Relaxed structures: Na(110) on BaO-ended BaZrO3(001) (cubic perovskite structure)

The metal film is strained to fit the substrate, and the learned potential PET-MAD placed it. DFT then relaxed the substrate's upper half and the film's two nearest planes, with the rest of the film rigid.

The interface (10 Ba, 28 Na, 30 O and 10 Zr atoms), relaxed in r2SCAN+rVV10:
78
Lattice="4.1933 4.1933 0 -12.5798 8.3866 0 0 0 29.0855" pbc="T T F"
Zr -2.096 2.097 5.516
O 0 2.097 5.503
Zr 2.097 2.097 5.516
O -6.29 4.193 5.5
O -2.097 4.193 5.5
O 2.096 4.193 5.5
O -8.387 6.29 5.503
Zr -6.29 6.29 5.516
O -4.193 6.29 5.503
Zr -2.096 6.29 5.516
O 0 6.29 5.503
O -10.483 8.386 5.5
O -6.29 8.386 5.5
O -8.387 10.483 5.503
Zr -6.29 10.483 5.516
Ba 0 0 7.491
O -2.097 2.097 7.491
O 2.097 2.097 7.491
Ba -4.193 4.193 7.491
Ba 0 4.193 7.491
O -6.29 6.29 7.491
O -2.097 6.29 7.491
Ba -8.387 8.387 7.491
Ba -4.193 8.387 7.491
O -6.29 10.483 7.491
O -0.004 2.097 9.625
O -6.289 4.192 9.631
O -2.098 4.195 9.63
O 2.096 4.197 9.625
O -8.383 6.289 9.625
O -4.192 6.289 9.631
O -0.001 6.291 9.631
O -6.289 8.383 9.625
Zr -2.098 2.098 9.657
Zr 2.092 2.101 9.658
Zr -6.289 6.289 9.657
Zr -2.097 6.29 9.652
O -10.483 8.386 9.652
O -8.387 10.483 9.652
Zr -6.285 10.479 9.658
Ba -4.193 4.194 11.547
Ba -0.007 4.2 11.544
Ba -4.187 8.38 11.544
Ba 0 0 11.551
Ba -8.387 8.387 11.551
O -2.11 2.11 11.707
O 2.056 2.137 11.698
O -6.277 6.277 11.707
O -2.096 6.289 11.701
O -6.25 10.443 11.698
Na 1.954 2.239 13.998
Na -2.096 6.29 14.023
Na -6.148 10.343 13.997
Na -2.158 2.16 14.074
Na -6.228 6.228 14.073
Na -8.517 8.517 15.727
Na -8.254 12.451 15.726
Na -3.915 8.111 16.446
Na -0.28 4.477 16.454
Na -4.193 4.197 16.722
Na -1.514 1.525 17.929
Na -6.867 6.866 17.93
Na -10.345 10.344 17.886
Na -6.424 10.627 17.887
Na -2.682 2.706 20.686
Na 0.912 3.305 20.686
Na -5.677 5.702 20.686
Na -2.083 6.301 20.686
Na -8.673 8.697 20.686
Na -5.079 9.296 20.686
Na -8.074 12.291 20.686
Na -1.185 1.209 23.663
Na -4.18 4.204 23.663
Na -0.586 4.803 23.663
Na -7.175 7.199 23.663
Na -3.581 7.798 23.663
Na -10.17 10.194 23.663
Na -6.576 10.793 23.663

The strained film alone (28 Na atoms), relaxed in r2SCAN+rVV10:
28
Lattice="4.1933 4.1933 0 -12.5798 8.3866 0 0 0 29.0855" pbc="T T F"
Na 0.852 3.346 14.231
Na -5.04 9.237 14.229
Na -2.094 6.292 14.321
Na -2.736 2.742 14.71
Na -5.645 5.648 14.708
Na -8.647 8.652 14.696
Na -8.122 12.317 14.695
Na -0.588 4.788 17.357
Na -3.597 7.796 17.356
Na -10.229 10.233 17.519
Na -6.536 10.739 17.518
Na -1.218 1.226 17.668
Na -4.189 4.195 17.677
Na -7.161 7.165 17.665
Na -2.682 2.706 20.686
Na 0.912 3.305 20.686
Na -5.677 5.702 20.686
Na -2.083 6.301 20.686
Na -8.673 8.697 20.686
Na -5.079 9.296 20.686
Na -8.074 12.291 20.686
Na -1.185 1.209 23.663
Na -4.18 4.204 23.663
Na -0.586 4.803 23.663
Na -7.175 7.199 23.663
Na -3.581 7.798 23.663
Na -10.17 10.194 23.663
Na -6.576 10.793 23.663

The substrate's slab alone (10 Ba, 30 O and 10 Zr atoms), relaxed in r2SCAN+rVV10:
50
Lattice="4.1933 4.1933 0 -12.5798 8.3866 0 0 0 29.0855" pbc="T T F"
Zr -2.096 2.097 5.516
O 0 2.097 5.502
Zr 2.097 2.097 5.516
O -6.29 4.193 5.5
O -2.097 4.193 5.5
O 2.096 4.193 5.5
O -8.387 6.29 5.502
Zr -6.29 6.29 5.516
O -4.193 6.29 5.502
Zr -2.096 6.29 5.516
O 0 6.29 5.502
O -10.483 8.386 5.5
O -6.29 8.386 5.5
O -8.387 10.483 5.502
Zr -6.29 10.483 5.516
Ba 0 0 7.491
O -2.097 2.097 7.491
O 2.097 2.097 7.491
Ba -4.193 4.193 7.491
Ba 0 4.193 7.491
O -6.29 6.29 7.491
O -2.097 6.29 7.491
Ba -8.387 8.387 7.491
Ba -4.193 8.387 7.491
O -6.29 10.483 7.491
O 0 2.095 9.644
O -6.29 4.193 9.643
O -2.096 4.193 9.643
O 2.097 4.193 9.644
O -8.386 6.289 9.644
O -4.193 6.289 9.644
O 0 6.288 9.644
O -10.483 8.386 9.643
O -6.29 8.386 9.643
O -8.386 10.482 9.644
Zr -2.098 2.101 9.67
Zr 2.095 2.1 9.67
Zr -6.291 6.294 9.67
Zr -2.098 6.294 9.67
Zr -6.291 10.487 9.67
Ba -0.006 0.019 11.555
Ba -4.2 4.212 11.555
Ba -0.007 4.212 11.555
Ba -8.393 8.405 11.555
Ba -4.2 8.405 11.555
O -2.091 2.08 11.696
O -6.284 6.273 11.696
O -2.091 6.273 11.696
O -10.477 10.467 11.696
O -6.284 10.467 11.696

The strained film alone (28 Na atoms), relaxed in r2SCAN+rVV10:
28
Lattice="4.1933 4.1933 0 -12.5798 8.3866 0 0 0 29.0855" pbc="T T F"
Na -2.82 2.837 13.921
Na 0.775 3.436 13.921
Na -5.815 5.832 13.921
Na -2.22 6.431 13.921
Na -8.81 8.827 13.921
Na -5.216 9.426 13.921
Na -8.211 12.422 13.921
Na -1.322 1.339 16.897
Na -4.317 4.335 16.897
Na -0.723 4.934 16.897
Na -7.312 7.33 16.897
Na -3.718 7.929 16.897
Na -10.308 10.325 16.897
Na -6.713 10.924 16.897
Na -2.82 2.837 19.873
Na 0.775 3.436 19.873
Na -5.815 5.832 19.873
Na -2.22 6.431 19.873
Na -8.81 8.827 19.873
Na -5.216 9.426 19.873
Na -8.211 12.422 19.873
Na -1.322 1.339 22.85
Na -4.317 4.335 22.85
Na -0.723 4.934 22.85
Na -7.312 7.33 22.85
Na -3.718 7.929 22.85
Na -10.308 10.325 22.85
Na -6.713 10.924 22.85
